Relaxed structures: amorphous Y0.7Al0.3O0.91N0.39 on 4H-SiC

The learned potential PET-MAD made the insulator by melting and quenching. DFT then relaxed each cell, the stacks only partly.

A periodic stack with two interfaces, and hydrogen caps where the channel is cut (Al13C120H24N20O48Si120Y31), relaxed in r2SCAN:
376
Lattice="9.2284 5.328 0 -9.2284 5.328 0 0 0 45.4932" pbc="T T T"
Si 3.103 5.367 0.001
Si -4.591 7.98 0.002
Si -6.203 5.34 0.334
Si -3.076 5.36 0.44
C 1.519 4.471 0.547
C 0 1.818 0.584
C 3.077 1.793 0.604
C 4.611 4.413 0.625
C -4.636 4.455 0.643
C 7.691 4.452 0.617
C -0.042 7.093 0.566
C 3.063 7.147 0.6
C 6.083 7.074 0.57
C 1.497 9.754 0.567
C -1.587 4.389 0.67
C -3.056 7.137 0.672
Si -0.002 1.786 2.474
Si 3.07 1.789 2.533
Si 4.614 4.438 2.501
Si 7.693 4.446 2.491
Si 1.53 4.45 2.451
Si 0.003 7.101 2.459
Si 3.073 7.107 2.472
Si 6.132 7.084 2.473
Si 1.523 9.76 2.515
Si -4.618 4.43 2.589
Si -1.534 4.429 2.561
Si -3.062 7.121 2.568
C -1.538 0.888 3.142
C 1.538 0.888 3.142
C -6.152 3.552 3.142
C -3.076 3.552 3.142
C 0 3.552 3.142
C 3.076 3.552 3.142
C 6.152 3.552 3.142
C -4.614 6.216 3.142
C -1.538 6.216 3.142
C 1.538 6.216 3.142
C 4.614 6.216 3.142
C 0 8.88 3.142
Si -1.538 0.888 5.036
Si 1.538 0.888 5.036
Si -6.152 3.552 5.036
Si -3.076 3.552 5.036
Si 0 3.552 5.036
Si 3.076 3.552 5.036
Si 6.152 3.552 5.036
Si -4.614 6.216 5.036
Si -1.538 6.216 5.036
Si 1.538 6.216 5.036
Si 4.614 6.216 5.036
Si 0 8.88 5.036
C -3.076 1.776 5.666
C 0 1.776 5.666
C 3.076 1.776 5.666
C -7.69 4.44 5.666
C -4.614 4.44 5.666
C -1.538 4.44 5.666
C 1.538 4.44 5.666
C 4.614 4.44 5.666
C 7.69 4.44 5.666
C -3.076 7.104 5.666
C 0 7.104 5.666
C 3.076 7.104 5.666
Si -3.076 1.776 7.554
Si 0 1.776 7.554
Si 3.076 1.776 7.554
Si -7.69 4.44 7.554
Si -4.614 4.44 7.554
Si -1.538 4.44 7.554
Si 1.538 4.44 7.554
Si 4.614 4.44 7.554
Si 7.69 4.44 7.554
Si -3.076 7.104 7.554
Si 0 7.104 7.554
Si 3.076 7.104 7.554
C 0 0 8.178
C -4.614 2.664 8.178
C -1.538 2.664 8.178
C 1.538 2.664 8.178
C 4.614 2.664 8.178
C -6.152 5.328 8.178
C -3.076 5.328 8.178
C 0 5.328 8.178
C 3.076 5.328 8.178
C 6.152 5.328 8.178
C -1.538 7.992 8.178
C 1.538 7.992 8.178
Si 0 0 10.071
Si -4.614 2.664 10.071
Si -1.538 2.664 10.071
Si 1.538 2.664 10.071
Si 4.614 2.664 10.071
Si -6.152 5.328 10.071
Si -3.076 5.328 10.071
Si 0 5.328 10.071
Si 3.076 5.328 10.071
Si 6.152 5.328 10.071
Si -1.538 7.992 10.071
Si 1.538 7.992 10.071
C -3.076 1.776 10.702
C 0 1.776 10.702
C 3.076 1.776 10.702
C -7.69 4.44 10.702
C -4.614 4.44 10.702
C -1.538 4.44 10.702
C 1.538 4.44 10.702
C 4.614 4.44 10.702
C 7.69 4.44 10.702
C -3.076 7.104 10.702
C 0 7.104 10.702
C 3.076 7.104 10.702
H -3.076 1.776 11.772
H 0 1.776 11.772
H 3.076 1.776 11.772
H -7.69 4.44 11.772
H -4.614 4.44 11.772
H -1.538 4.44 11.772
H 1.538 4.44 11.772
H 4.614 4.44 11.772
H 7.69 4.44 11.772
H -3.076 7.104 11.772
H 0 7.104 11.772
H 3.076 7.104 11.772
H -3.076 1.776 15.632
H 0 1.776 15.632
H 3.076 1.776 15.632
H -7.69 4.44 15.632
H -4.614 4.44 15.632
H -1.538 4.44 15.632
H 1.538 4.44 15.632
H 4.614 4.44 15.632
H 7.69 4.44 15.632
H -3.076 7.104 15.632
H 0 7.104 15.632
H 3.076 7.104 15.632
C -3.076 1.776 16.702
C 0 1.776 16.702
C 3.076 1.776 16.702
C -7.69 4.44 16.702
C -4.614 4.44 16.702
C -1.538 4.44 16.702
C 1.538 4.44 16.702
C 4.614 4.44 16.702
C 7.69 4.44 16.702
C -3.076 7.104 16.702
C 0 7.104 16.702
C 3.076 7.104 16.702
Si 0 0 17.333
Si -4.614 2.664 17.333
Si -1.538 2.664 17.333
Si 1.538 2.664 17.333
Si 4.614 2.664 17.333
Si -6.152 5.328 17.333
Si -3.076 5.328 17.333
Si 0 5.328 17.333
Si 3.076 5.328 17.333
Si 6.152 5.328 17.333
Si -1.538 7.992 17.333
Si 1.538 7.992 17.333
C 0 0 19.227
C -4.614 2.664 19.227
C -1.538 2.664 19.227
C 1.538 2.664 19.227
C 4.614 2.664 19.227
C -6.152 5.328 19.227
C -3.076 5.328 19.227
C 0 5.328 19.227
C 3.076 5.328 19.227
C 6.152 5.328 19.227
C -1.538 7.992 19.227
C 1.538 7.992 19.227
Si -3.076 1.776 19.85
Si 0 1.776 19.85
Si 3.076 1.776 19.85
Si -7.69 4.44 19.85
Si -4.614 4.44 19.85
Si -1.538 4.44 19.85
Si 1.538 4.44 19.85
Si 4.614 4.44 19.85
Si 7.69 4.44 19.85
Si -3.076 7.104 19.85
Si 0 7.104 19.85
Si 3.076 7.104 19.85
C -3.076 1.776 21.738
C 0 1.776 21.738
C 3.076 1.776 21.738
C -7.69 4.44 21.738
C -4.614 4.44 21.738
C -1.538 4.44 21.738
C 1.538 4.44 21.738
C 4.614 4.44 21.738
C 7.69 4.44 21.738
C -3.076 7.104 21.738
C 0 7.104 21.738
C 3.076 7.104 21.738
Si -1.538 0.888 22.369
Si 1.538 0.888 22.369
Si -6.152 3.552 22.369
Si -3.076 3.552 22.369
Si 0 3.552 22.369
Si 3.076 3.552 22.369
Si 6.152 3.552 22.369
Si -4.614 6.216 22.369
Si -1.538 6.216 22.369
Si 1.538 6.216 22.369
Si 4.614 6.216 22.369
Si 0 8.88 22.369
C -1.538 0.888 24.262
C 1.538 0.888 24.262
C -6.152 3.552 24.262
C -3.076 3.552 24.262
C 0 3.552 24.262
C 3.076 3.552 24.262
C 6.152 3.552 24.262
C -4.614 6.216 24.262
C -1.538 6.216 24.262
C 1.538 6.216 24.262
C 4.614 6.216 24.262
C 0 8.88 24.262
Si -3.065 1.774 24.922
Si 0.002 1.77 24.897
Si -7.689 4.446 24.899
Si -4.607 4.439 24.891
Si -1.533 4.438 24.907
Si 1.531 4.438 24.882
Si 4.624 4.44 24.904
Si 7.683 4.448 24.921
Si -6.148 7.084 24.897
Si -3.076 7.11 24.902
Si -0.006 7.106 24.874
Si 3.085 7.093 24.867
C 3.105 7.072 26.745
C 0.026 1.75 26.768
C -3.038 1.779 26.829
C -4.578 4.427 26.779
C -1.512 4.45 26.786
C 1.529 4.431 26.771
C 4.627 4.43 26.806
C 7.68 4.455 26.835
C -6.136 7.043 26.803
C -3.072 7.12 26.806
C -0.001 7.119 26.75
C 1.552 9.757 26.808
Si 3.066 5.291 27.347
Si 1.56 7.957 27.295
Si 1.547 2.637 27.35
Si -4.578 2.654 27.364
Si -3.033 5.333 27.414
Si 0.002 5.362 27.415
Si -4.634 7.972 27.403
Si -1.524 8.007 27.407
Si -1.464 2.678 27.491
Si -6.102 5.245 27.452
Si -0.004 10.652 27.455
Si 6.151 5.357 27.554
O 1.675 7.851 28.934
O 1.701 2.67 28.99
O 3.065 5.163 29.047
O -3.032 5.426 29.022
O 0.07 5.582 29.039
O 4.496 7.953 29.022
N -1.223 2.714 29.149
O 4.426 2.682 29.084
O 9.216 5.32 29.103
O -1.498 8.036 29.073
O -6.05 4.96 29.159
N 6.021 5.399 29.308
Al 2.978 8.47 29.932
Al 3.013 3.508 29.971
Al 4.377 5.924 30.043
Y -7.712 5.966 30.438
Y -3.111 8.54 30.425
Y -0.104 4.083 30.548
Y 0.161 7.572 30.487
Y -1.804 1.369 30.622
Y -3.801 4.762 30.807
O 4.328 4.407 31.139
O 3.678 7.185 31.102
O 1.874 9.099 31.228
N 2.032 2.999 31.452
O -2.198 3.513 31.528
O -3.423 6.704 31.697
O 0.159 5.942 31.771
N 0.038 0.838 32.157
O -1.608 8.504 32.468
Al 0.966 2.311 32.774
Y 3.588 3.731 33.127
O -4.715 4.412 33.05
Al -2.648 7.199 33.227
Y 3.39 7.752 33.213
O -0.104 3.504 33.541
Y -2.464 3.675 33.717
Y -0.084 9.747 33.703
O 2.739 5.575 33.809
O 5.491 7.195 33.82
Y 0.432 5.856 33.893
O 2.199 2.181 34.051
O -1.816 5.965 34.217
O -4.096 7.702 34.168
Y -5.478 5.865 34.499
N 1.262 7.961 34.455
O 8.187 5.486 35.428
Y 0.357 2.572 35.67
O -7.3 5.288 35.667
O 4.791 4.686 35.772
Y 6.134 6.569 35.817
N -1.804 3.123 35.867
Y 3.007 5.728 35.953
O 0.863 4.798 36.113
N -4.132 5.622 36.339
N 3.927 7.679 36.597
Y -4.289 8.021 36.644
Y -1.883 5.088 36.702
Y 1.647 8.585 36.658
O 2.797 2.485 36.861
Al -4.796 4.106 37.21
Al 8.44 5.25 37.206
Al -7.064 6.178 37.238
O -0.426 8.863 37.513
N 0.409 1.24 37.825
O 6.864 5.695 37.943
N -6.283 4.769 38.203
Y 1.446 4.53 38.353
O -3.74 3.704 38.628
O 1.827 6.8 38.582
O -3.196 7.683 38.599
N -0.818 5.247 38.716
O 3.72 4.602 38.903
Y 4.129 7.26 39.103
Y -1.042 7.548 39.248
Y -1.518 1.997 39.43
Y -4.356 5.866 39.542
Y 5.877 4.418 39.753
Y -7.773 5.494 39.934
O 0.634 8.756 40.215
O 5.766 6.567 40.347
N -6.099 7.083 40.306
Al 1.525 7.263 40.311
Al -0.344 4.832 40.439
Al 3.16 3.604 40.475
N 1.376 4.184 40.598
N -0.471 0.756 40.88
O 0.06 6.471 41.068
O -1.422 3.646 41.193
N 3.06 7.283 41.245
O -2.101 8.658 41.262
N 4.558 4.067 41.602
O -3.849 5.715 41.646
O -6.867 4.814 42.094
Y -0.174 9.187 42.333
Y 4.843 6.285 42.377
Y -0.091 2.122 42.549
Y -5.769 6.725 42.455
Y 1.478 5.426 42.704
Al 2.904 8.547 42.683
Y -2.546 4.47 42.839
Al -3.247 8.772 42.763
N 1.794 2.656 43.636
N -4.68 3.055 43.645
N 1.435 7.905 43.636
N -0.464 5.136 43.733
O -0.086 0.149 43.835
O 6.115 5.065 43.793
O -1.724 8.151 43.798
O -1.789 2.587 43.868
O 3.283 5.498 43.893
O -4.349 7.787 43.891
Si -4.662 2.701 45.328
Si 1.564 2.709 45.3
Si 1.495 7.933 45.32
Si -0.036 0.057 45.446
Si -0.111 5.305 45.371
Si 6.143 5.276 45.436
Si -1.532 8.024 45.419
Si -1.605 2.607 45.485

A periodic stack with two interfaces, and hydrogen caps where the channel is cut (Al13C120H24N20O48Si120Y31), relaxed in r2SCAN:
376
Lattice="9.2284 5.328 0 -9.2284 5.328 0 0 0 46.1938" pbc="T T T"
Si -6.186 5.27 0.004
Si 2.993 5.341 0.006
Si 1.505 7.967 0.051
Si 6.174 5.32 0.383
C -0.036 1.76 0.52
C -3.072 1.786 0.593
C -4.653 4.398 0.642
C 1.517 4.38 0.607
C 4.586 4.447 0.579
C -1.575 4.469 0.59
C -6.159 7.072 0.573
C -3.107 7.108 0.621
C -0.013 7.075 0.643
C 1.473 9.762 0.599
C 3.053 7.091 0.658
C -1.566 9.685 0.675
Si -3.071 1.789 2.534
Si -0.001 1.777 2.453
Si -4.624 4.431 2.509
Si -1.54 4.446 2.483
Si 1.528 4.427 2.496
Si 4.608 4.438 2.547
Si -6.153 7.091 2.486
Si -3.08 7.101 2.502
Si -0.004 7.095 2.516
Si 3.069 7.106 2.519
Si 1.526 9.772 2.494
Si -1.533 9.746 2.561
C -1.538 0.888 3.142
C 1.538 0.888 3.142
C -6.152 3.552 3.142
C -3.076 3.552 3.142
C 0 3.552 3.142
C 3.076 3.552 3.142
C 6.152 3.552 3.142
C -4.614 6.216 3.142
C -1.538 6.216 3.142
C 1.538 6.216 3.142
C 4.614 6.216 3.142
C 0 8.88 3.142
Si -1.538 0.888 5.036
Si 1.538 0.888 5.036
Si -6.152 3.552 5.036
Si -3.076 3.552 5.036
Si 0 3.552 5.036
Si 3.076 3.552 5.036
Si 6.152 3.552 5.036
Si -4.614 6.216 5.036
Si -1.538 6.216 5.036
Si 1.538 6.216 5.036
Si 4.614 6.216 5.036
Si 0 8.88 5.036
C -3.076 1.776 5.666
C 0 1.776 5.666
C 3.076 1.776 5.666
C -7.69 4.44 5.666
C -4.614 4.44 5.666
C -1.538 4.44 5.666
C 1.538 4.44 5.666
C 4.614 4.44 5.666
C 7.69 4.44 5.666
C -3.076 7.104 5.666
C 0 7.104 5.666
C 3.076 7.104 5.666
Si -3.076 1.776 7.554
Si 0 1.776 7.554
Si 3.076 1.776 7.554
Si -7.69 4.44 7.554
Si -4.614 4.44 7.554
Si -1.538 4.44 7.554
Si 1.538 4.44 7.554
Si 4.614 4.44 7.554
Si 7.69 4.44 7.554
Si -3.076 7.104 7.554
Si 0 7.104 7.554
Si 3.076 7.104 7.554
C 0 0 8.178
C -4.614 2.664 8.178
C -1.538 2.664 8.178
C 1.538 2.664 8.178
C 4.614 2.664 8.178
C -6.152 5.328 8.178
C -3.076 5.328 8.178
C 0 5.328 8.178
C 3.076 5.328 8.178
C 6.152 5.328 8.178
C -1.538 7.992 8.178
C 1.538 7.992 8.178
Si 0 0 10.071
Si -4.614 2.664 10.071
Si -1.538 2.664 10.071
Si 1.538 2.664 10.071
Si 4.614 2.664 10.071
Si -6.152 5.328 10.071
Si -3.076 5.328 10.071
Si 0 5.328 10.071
Si 3.076 5.328 10.071
Si 6.152 5.328 10.071
Si -1.538 7.992 10.071
Si 1.538 7.992 10.071
C -3.076 1.776 10.702
C 0 1.776 10.702
C 3.076 1.776 10.702
C -7.69 4.44 10.702
C -4.614 4.44 10.702
C -1.538 4.44 10.702
C 1.538 4.44 10.702
C 4.614 4.44 10.702
C 7.69 4.44 10.702
C -3.076 7.104 10.702
C 0 7.104 10.702
C 3.076 7.104 10.702
H -3.076 1.776 11.772
H 0 1.776 11.772
H 3.076 1.776 11.772
H -7.69 4.44 11.772
H -4.614 4.44 11.772
H -1.538 4.44 11.772
H 1.538 4.44 11.772
H 4.614 4.44 11.772
H 7.69 4.44 11.772
H -3.076 7.104 11.772
H 0 7.104 11.772
H 3.076 7.104 11.772
H -3.076 1.776 15.632
H 0 1.776 15.632
H 3.076 1.776 15.632
H -7.69 4.44 15.632
H -4.614 4.44 15.632
H -1.538 4.44 15.632
H 1.538 4.44 15.632
H 4.614 4.44 15.632
H 7.69 4.44 15.632
H -3.076 7.104 15.632
H 0 7.104 15.632
H 3.076 7.104 15.632
C -3.076 1.776 16.702
C 0 1.776 16.702
C 3.076 1.776 16.702
C -7.69 4.44 16.702
C -4.614 4.44 16.702
C -1.538 4.44 16.702
C 1.538 4.44 16.702
C 4.614 4.44 16.702
C 7.69 4.44 16.702
C -3.076 7.104 16.702
C 0 7.104 16.702
C 3.076 7.104 16.702
Si 0 0 17.333
Si -4.614 2.664 17.333
Si -1.538 2.664 17.333
Si 1.538 2.664 17.333
Si 4.614 2.664 17.333
Si -6.152 5.328 17.333
Si -3.076 5.328 17.333
Si 0 5.328 17.333
Si 3.076 5.328 17.333
Si 6.152 5.328 17.333
Si -1.538 7.992 17.333
Si 1.538 7.992 17.333
C 0 0 19.227
C -4.614 2.664 19.227
C -1.538 2.664 19.227
C 1.538 2.664 19.227
C 4.614 2.664 19.227
C -6.152 5.328 19.227
C -3.076 5.328 19.227
C 0 5.328 19.227
C 3.076 5.328 19.227
C 6.152 5.328 19.227
C -1.538 7.992 19.227
C 1.538 7.992 19.227
Si -3.076 1.776 19.85
Si 0 1.776 19.85
Si 3.076 1.776 19.85
Si -7.69 4.44 19.85
Si -4.614 4.44 19.85
Si -1.538 4.44 19.85
Si 1.538 4.44 19.85
Si 4.614 4.44 19.85
Si 7.69 4.44 19.85
Si -3.076 7.104 19.85
Si 0 7.104 19.85
Si 3.076 7.104 19.85
C -3.076 1.776 21.738
C 0 1.776 21.738
C 3.076 1.776 21.738
C -7.69 4.44 21.738
C -4.614 4.44 21.738
C -1.538 4.44 21.738
C 1.538 4.44 21.738
C 4.614 4.44 21.738
C 7.69 4.44 21.738
C -3.076 7.104 21.738
C 0 7.104 21.738
C 3.076 7.104 21.738
Si -1.538 0.888 22.369
Si 1.538 0.888 22.369
Si -6.152 3.552 22.369
Si -3.076 3.552 22.369
Si 0 3.552 22.369
Si 3.076 3.552 22.369
Si 6.152 3.552 22.369
Si -4.614 6.216 22.369
Si -1.538 6.216 22.369
Si 1.538 6.216 22.369
Si 4.614 6.216 22.369
Si 0 8.88 22.369
C -1.538 0.888 24.262
C 1.538 0.888 24.262
C -6.152 3.552 24.262
C -3.076 3.552 24.262
C 0 3.552 24.262
C 3.076 3.552 24.262
C 6.152 3.552 24.262
C -4.614 6.216 24.262
C -1.538 6.216 24.262
C 1.538 6.216 24.262
C 4.614 6.216 24.262
C 0 8.88 24.262
Si -3.074 1.782 24.895
Si 0.001 1.778 24.88
Si -7.681 4.444 24.93
Si -4.624 4.438 24.908
Si -1.536 4.44 24.875
Si 1.536 4.443 24.878
Si 4.623 4.443 24.886
Si -6.145 7.093 24.881
Si -3.06 7.114 24.902
Si -0.001 7.11 24.918
Si 3.084 7.104 24.914
Si -1.53 9.765 24.911
C -1.527 4.457 26.746
C -3.048 1.804 26.786
C 0.024 1.803 26.76
C -4.616 4.446 26.803
C 1.54 4.444 26.755
C 4.655 4.455 26.773
C 7.724 4.464 26.801
C -6.115 7.099 26.76
C -3.024 7.134 26.807
C 0.018 7.123 26.825
C 3.11 7.1 26.822
C -7.662 4.46 26.858
Si 1.581 2.666 27.308
Si -3.065 5.34 27.327
Si -4.579 8.003 27.334
Si 0.016 0.052 27.44
Si -1.507 2.696 27.379
Si 0.004 5.336 27.395
Si 3.087 5.29 27.397
Si 6.202 5.366 27.389
Si 1.567 7.988 27.43
Si -4.571 2.674 27.487
Si -6.119 5.355 27.555
Si -1.483 8.051 27.566
O 1.713 2.601 28.963
O -1.437 2.732 29.034
O 4.579 2.671 29.004
O -0.098 5.247 29.03
O 3.048 5.159 29.01
O -3.119 5.297 28.974
O 6.244 5.446 29.037
O 0.013 0.17 29.069
O 1.604 7.95 29.089
N -4.508 2.734 29.236
N -5.967 5.496 29.327
N -1.456 8.154 29.318
Al 3.132 1.977 29.835
Al -4.473 4.488 29.879
Y 3.153 6.829 30.233
Y 0.202 3.435 30.297
Y 5.875 3.754 30.37
Y -1.715 6.16 30.387
Y 0.423 9.284 30.366
Y -2.758 1.76 30.518
N 3.161 2.753 31.55
N -3.69 4.51 31.582
N 4.968 5.67 31.678
N -0.293 5.035 31.86
O -2.832 7.47 31.904
O 2.333 7.907 32.088
N -0.804 2.19 32.153
Al 3.93 4.29 32.505
O -0.269 9.676 32.467
Y -4.665 6.413 32.709
Y 0.937 6.45 32.923
Y -2.039 4.208 33.02
Al -0.406 0.665 33.176
Y 1.364 2.991 33.263
N 2.704 5.242 33.536
Y 4.149 7.308 33.471
O 4.683 3.205 33.797
N 1.343 0.923 33.994
Y -2.237 7.997 34.262
O -3.054 2.888 34.437
O -3.223 5.936 34.364
Y 1.413 9.343 34.386
O -5.63 3.861 34.553
O 7.776 5.652 34.646
N -0.075 7.208 34.722
Al 6.555 6.729 35.24
O 1.519 3.476 35.438
O 4.899 6.219 35.39
Y 3.643 4.417 35.464
Y -3.957 4.422 35.87
Y 0.478 5.542 36.192
O -2.804 8.909 36.249
Y 1.801 1.406 36.312
O -1.342 4.286 36.535
N 1.069 9.872 36.542
O -2.302 1.669 36.973
Y 8.184 4.927 36.983
N 2.723 5.688 37.05
O -5.465 6.944 37.506
Al -1.16 2.93 37.628
N -5.018 3.702 37.824
Y 4.703 6.79 37.842
O 0.242 1.832 37.855
Y 1.976 8.619 38.114
Y -3.528 8.286 38.195
O 0.446 6.398 38.391
Al 2.034 5.594 38.712
O -1.637 9.351 38.843
O -3.018 6.411 39.117
O -1.32 3.679 39.246
Y -5.027 5.591 39.223
O 2.979 6.887 39.456
O 4.901 4.471 39.593
O 1.926 4.122 39.687
O -7.334 4.873 39.741
O 6.017 6.988 39.747
Y -1.086 5.792 39.773
Y 1.273 1.853 40.019
Al 3.51 3.905 40.544
Al -2.107 2.789 40.561
Y 7.017 5.023 40.697
N 3.483 2.104 40.877
O -0.77 1.686 41.06
Y 4.246 7.274 41.131
Al 1.43 9.692 41.457
N -2.974 3.784 41.846
O -0.268 5.9 41.791
O -0.277 9.333 41.792
O 3.392 5.167 41.895
O -7.676 6.019 42.127
N 2.579 8.427 42.121
O 6.482 3.841 42.507
O 5.944 6.442 42.492
Y 1.527 6.234 43.031
Y -5.874 6.848 43.078
Y -0.144 1.555 43.276
Y -1.728 5.161 43.295
Al -1.169 9.1 43.342
Al -3.181 2.672 43.378
Y 4.853 4.858 43.526
Al 3.017 8.774 43.837
O 1.605 2.44 44.424
N -1.653 2.92 44.36
N 8.69 5.124 44.449
N 4.532 7.907 44.432
O 4.53 2.814 44.519
O -6.208 5.102 44.533
O 0.103 5.359 44.548
O -1.455 7.794 44.517
O 2.948 5.338 44.58
O -3.373 5.487 44.579
O 1.607 7.942 44.602
Si 1.535 2.608 46.077
Si -1.556 2.729 46.056
Si 9.11 5.273 46.085
Si -4.628 7.972 46.145
Si 4.58 7.956 46.138
Si -3.173 5.342 46.175
Si 0.004 5.31 46.18
Si -1.547 7.905 46.151
